Relaxed structures: Pm-3m YB6(111) on F-43m BeTe(110)

4 cells of YB6(111) on 5 of BeTe(110), with [10-1] along [001]; the film is strained by −0.3% and −2.3% in the plane and +1.6% along its normal. The learned potential PET-MAD placed the film on the substrate, for up to three pairs of terminations. DFT then relaxed up to 6 Å on each side of the interface, with the rest of the substrate held and the rest of the film rigid, and the same atoms of each slab alone.

The interface (120 B, 50 Be, 50 Te and 20 Y atoms), relaxed in r2SCAN+rVV10:
240
Lattice="0 5.6448 0 -19.9575 0 0 0 0 44.8" pbc="T T F"
Te -19.952 1.301 7.26
Te -15.961 1.301 7.26
Te -11.969 1.301 7.26
Te -7.978 1.301 7.26
Te -3.986 1.301 7.26
Be -17.957 2.413 7.901
Be -13.965 2.413 7.901
Be -9.974 2.413 7.901
Be -5.982 2.413 7.901
Be -1.99 2.413 7.901
Be -19.955 0.013 9.341
Be -15.964 0.013 9.341
Be -11.972 0.013 9.341
Be -7.981 0.013 9.341
Be -3.989 0.013 9.341
Te -17.959 4.237 9.424
Te -13.968 4.237 9.424
Te -9.976 4.237 9.424
Te -5.985 4.237 9.424
Te -1.993 4.237 9.424
Te -19.956 1.399 11.388
Te -15.964 1.399 11.388
Te -11.973 1.399 11.388
Te -7.981 1.399 11.388
Te -3.99 1.399 11.388
Be -17.96 2.812 11.414
Be -13.968 2.812 11.414
Be -9.977 2.812 11.414
Be -5.985 2.812 11.414
Be -1.994 2.812 11.414
Be -15.966 0 13.384
Be -11.975 0 13.384
Be -7.983 0 13.384
Be -3.991 0 13.384
Be 0 0 13.384
Te -17.962 4.234 13.384
Te -13.97 4.234 13.384
Te -9.979 4.234 13.384
Te -5.987 4.234 13.384
Te -1.996 4.234 13.384
Te -15.966 1.411 15.38
Te -11.975 1.411 15.38
Te -7.983 1.411 15.38
Te -3.991 1.411 15.38
Te 0 1.411 15.38
Be -17.962 2.822 15.38
Be -13.97 2.822 15.38
Be -9.979 2.822 15.38
Be -5.987 2.822 15.38
Be -1.996 2.822 15.38
Be -15.966 0 17.376
Be -11.975 0 17.376
Be -7.983 0 17.376
Be -3.991 0 17.376
Be 0 0 17.376
Te -17.962 4.234 17.376
Te -13.97 4.234 17.376
Te -9.979 4.234 17.376
Te -5.987 4.234 17.376
Te -1.996 4.234 17.376
Te -15.966 1.411 19.372
Te -11.975 1.411 19.372
Te -7.983 1.411 19.372
Te -3.991 1.411 19.372
Te 0 1.411 19.372
Be -17.962 2.822 19.372
Be -13.97 2.822 19.372
Be -9.979 2.822 19.372
Be -5.987 2.822 19.372
Be -1.996 2.822 19.372
Te -13.982 4.205 21.338
Te -9.992 4.272 21.312
Te -1.999 4.274 21.322
Be -15.99 5.585 21.346
Be -7.992 0.035 21.411
Be -3.995 0.062 21.431
Te -17.961 4.189 21.362
Te -5.988 4.277 21.392
Be -19.945 5.642 21.378
Be -11.981 5.628 21.351
Be -14.039 2.552 23.093
Be -17.91 2.706 23.301
Be -10.039 2.913 23.279
Be -1.961 2.869 23.279
Te -15.967 1.198 23.429
Te -19.938 1.417 23.378
Te -11.982 1.351 23.372
Te -3.972 1.517 23.445
Te -8.026 1.578 23.386
Be -5.975 2.914 23.431
Te -13.837 3.761 25.159
Te -1.9 4.288 25.215
Te -10.068 4.454 25.187
Te -17.901 4.13 25.296
Te -6.078 4.504 25.3
Be -3.941 0.035 25.46
Be -19.855 0.144 25.497
Be -8.84 0.881 25.538
Be -15.686 5.364 25.515
Be -12.244 5.549 25.457
B -19.619 1.414 27.071
B -14.845 0.521 27.198
B -9.688 1.57 27.237
B -9.755 3.291 27.164
B -14.72 4.512 27.225
B -18.324 2.456 27.322
B -4.79 4.521 27.347
B -13.268 5.564 27.278
B -4.531 0.572 27.42
B -8.314 2.423 27.367
B -3.27 5.251 27.401
B -19.93 2.928 27.563
Y -12.551 2.39 27.82
Y -2.651 2.566 27.838
Y -7.708 5.097 27.967
Y -17.52 5.423 28.005
B -0.37 0.374 28.188
B -10.4 0.466 28.226
B -15.465 1.634 28.207
B -5.398 1.668 28.218
B -16.961 2.543 28.244
B -15.419 3.376 28.212
B -11.948 5.306 28.237
B -6.945 2.45 28.25
B -5.45 3.381 28.322
B -10.441 4.359 28.259
B -1.907 5.223 28.294
B -0.469 4.242 28.381
B -14.901 2.467 29.639
B -11.383 0.509 29.676
B -1.389 0.53 29.662
B -6.409 1.555 29.665
B -16.444 1.668 29.682
B -4.948 2.494 29.716
B -6.494 3.276 29.723
B -16.376 3.393 29.674
B -11.451 4.414 29.676
B -9.924 5.236 29.692
B -19.877 5.267 29.706
Y -14.158 5.335 29.75
B -1.462 4.461 29.774
Y -9.256 2.357 30
Y -4.307 5.369 29.978
Y -19.199 2.462 30.226
B -13.602 2.449 30.644
B -7.109 0.468 30.668
B -17.087 0.553 30.711
B -12.086 1.596 30.678
B -2.102 1.626 30.658
B -3.631 2.469 30.686
B -12.11 3.33 30.691
B -2.143 3.356 30.738
B -7.144 4.374 30.722
B -17.051 4.463 30.695
B -18.581 5.292 30.693
B -8.632 5.256 30.687
B -18.105 0.507 32.12
B -8.125 0.506 32.1
B -13.121 1.585 32.09
B -3.134 1.583 32.099
B -11.617 2.459 32.112
B -1.637 2.454 32.121
B -13.129 3.315 32.097
B -3.148 3.307 32.128
B -18.085 4.419 32.109
B -8.136 4.422 32.126
B -16.595 5.307 32.128
B -6.625 5.278 32.115
Y -15.95 2.461 32.625
Y -5.971 2.461 32.625
Y -10.96 5.284 32.625
Y -0.982 5.284 32.625
B -13.796 0.495 33.102
B -3.817 0.495 33.102
B -18.788 1.596 33.1
B -8.809 1.596 33.1
B -10.306 2.46 33.093
B -0.327 2.46 33.093
B -18.785 3.318 33.102
B -8.807 3.318 33.102
B -13.798 4.419 33.1
B -3.82 4.419 33.1
B -15.295 5.282 33.093
B -5.316 5.282 33.093
B -14.805 0.505 34.507
B -4.826 0.505 34.507
B -19.799 1.588 34.506
B -9.821 1.588 34.506
B -18.284 2.455 34.512
B -8.306 2.455 34.512
B -19.794 3.327 34.507
B -9.816 3.327 34.507
B -14.81 4.41 34.506
B -4.831 4.41 34.506
B -13.295 5.278 34.512
B -3.316 5.278 34.512
Y -12.598 2.464 34.987
Y -2.619 2.464 34.987
Y -17.587 5.286 34.987
Y -7.608 5.286 34.987
B -10.502 0.489 35.475
B -0.524 0.489 35.475
B -15.487 1.603 35.476
B -5.509 1.603 35.476
B -16.976 2.453 35.465
B -6.997 2.453 35.465
B -15.492 3.311 35.475
B -5.513 3.311 35.475
B -10.498 4.426 35.476
B -0.519 4.426 35.476
B -11.987 5.276 35.465
B -2.008 5.276 35.465
B -11.499 0.481 36.922
B -1.52 0.481 36.922
B -16.484 1.602 36.921
B -6.505 1.602 36.921
B -15.018 2.46 36.93
B -5.04 2.46 36.93
B -16.488 3.303 36.922
B -6.509 3.303 36.922
B -11.495 4.424 36.921
B -1.516 4.424 36.921
B -10.029 5.282 36.93
B -0.05 5.282 36.93
Y -19.276 2.456 37.091
Y -9.298 2.456 37.091
Y -14.287 5.278 37.091
Y -4.308 5.278 37.091
B -17.224 0.427 37.694
B -7.245 0.427 37.694
B -12.245 1.655 37.694
B -2.267 1.655 37.694
B -13.62 2.459 37.696
B -3.641 2.459 37.696
B -12.234 3.249 37.694
B -2.256 3.249 37.694
B -17.235 4.477 37.694
B -7.256 4.477 37.694
B -18.61 5.281 37.696
B -8.631 5.281 37.696

The strained slab of Pm-3m YB6(111) alone (120 B and 20 Y atoms), relaxed in r2SCAN+rVV10:
140
Lattice="0 5.6448 0 -19.9575 0 0 0 0 24" pbc="T T F"
B -14.786 0.136 6.803
B -4.807 0.136 6.803
B -19.776 1.349 6.803
B -9.797 1.348 6.803
B -18.392 2.152 6.791
B -8.414 2.152 6.791
B -19.775 2.958 6.803
B -9.796 2.958 6.803
B -14.787 4.171 6.803
B -4.808 4.171 6.803
B -13.403 4.975 6.791
B -3.424 4.975 6.791
Y -12.749 2.153 7.426
Y -2.77 2.153 7.426
Y -17.738 4.975 7.426
Y -7.76 4.975 7.426
B -10.533 0.192 7.639
B -0.554 0.193 7.639
B -15.522 1.291 7.639
B -5.543 1.291 7.639
B -17.011 2.153 7.62
B -7.032 2.153 7.62
B -15.522 3.015 7.639
B -5.543 3.015 7.639
B -10.533 4.113 7.639
B -0.554 4.114 7.639
B -12.022 4.975 7.62
B -2.043 4.975 7.62
B -11.551 0.195 9.075
B -1.572 0.195 9.075
B -16.541 1.289 9.075
B -6.562 1.288 9.075
B -15.037 2.153 9.092
B -5.058 2.153 9.092
B -16.54 3.017 9.075
B -6.561 3.017 9.075
B -11.551 4.111 9.075
B -1.573 4.111 9.075
B -10.048 4.975 9.092
B -0.069 4.975 9.092
Y -19.374 2.153 9.557
Y -9.396 2.153 9.557
Y -14.385 4.975 9.557
Y -4.406 4.975 9.557
B -17.216 0.202 10.08
B -7.238 0.201 10.08
B -12.226 1.282 10.081
B -2.247 1.282 10.081
B -13.74 2.152 10.079
B -3.761 2.152 10.079
B -12.227 3.024 10.08
B -2.248 3.024 10.08
B -17.215 4.105 10.081
B -7.237 4.104 10.081
B -18.729 4.975 10.08
B -8.75 4.975 10.079
B -18.226 0.195 11.497
B -8.248 0.195 11.497
B -13.235 1.288 11.498
B -3.257 1.288 11.498
B -11.732 2.154 11.502
B -1.753 2.154 11.502
B -13.237 3.018 11.497
B -3.258 3.018 11.497
B -18.225 4.11 11.498
B -8.246 4.11 11.498
B -16.721 4.977 11.502
B -6.743 4.977 11.502
Y -16.069 2.157 12.007
Y -6.09 2.157 12.007
Y -11.079 4.979 12.007
Y -1.101 4.979 12.007
B -13.915 0.191 12.484
B -3.936 0.191 12.484
B -18.907 1.292 12.482
B -8.928 1.292 12.482
B -10.424 2.155 12.475
B -0.446 2.155 12.475
B -18.904 3.013 12.484
B -8.925 3.013 12.484
B -13.917 4.114 12.482
B -3.938 4.114 12.482
B -15.414 4.978 12.475
B -5.435 4.978 12.475
B -14.924 0.2 13.889
B -4.945 0.2 13.889
B -19.918 1.283 13.889
B -9.939 1.283 13.889
B -18.403 2.151 13.894
B -8.424 2.151 13.894
B -19.913 3.023 13.889
B -9.934 3.023 13.889
B -14.929 4.106 13.889
B -4.95 4.106 13.889
B -13.414 4.973 13.894
B -3.435 4.973 13.894
Y -12.716 2.159 14.37
Y -2.738 2.159 14.37
Y -17.706 4.982 14.37
Y -7.727 4.982 14.37
B -17.095 2.149 14.848
B -7.116 2.149 14.848
B -12.106 4.971 14.848
B -2.127 4.971 14.848
B -10.621 0.184 14.857
B -0.642 0.184 14.857
B -15.606 1.299 14.859
B -5.628 1.299 14.859
B -15.611 3.007 14.857
B -5.632 3.007 14.857
B -10.617 4.121 14.859
B -0.638 4.121 14.859
B -11.617 0.176 16.305
B -1.639 0.176 16.305
B -16.603 1.297 16.303
B -6.624 1.297 16.303
B -15.137 2.155 16.312
B -5.158 2.155 16.312
B -16.607 2.999 16.305
B -6.628 2.999 16.305
B -11.613 4.12 16.303
B -1.635 4.12 16.303
B -10.148 4.978 16.312
B -0.169 4.978 16.312
Y -19.395 2.151 16.474
Y -9.416 2.151 16.474
Y -14.406 4.974 16.474
Y -4.427 4.974 16.474
B -17.342 0.122 17.076
B -7.364 0.122 17.076
B -12.364 1.351 17.076
B -2.385 1.351 17.076
B -13.739 2.154 17.078
B -3.76 2.154 17.078
B -12.353 2.944 17.076
B -2.374 2.944 17.076
B -17.354 4.173 17.076
B -7.375 4.173 17.076
B -18.728 4.977 17.078
B -8.749 4.977 17.078
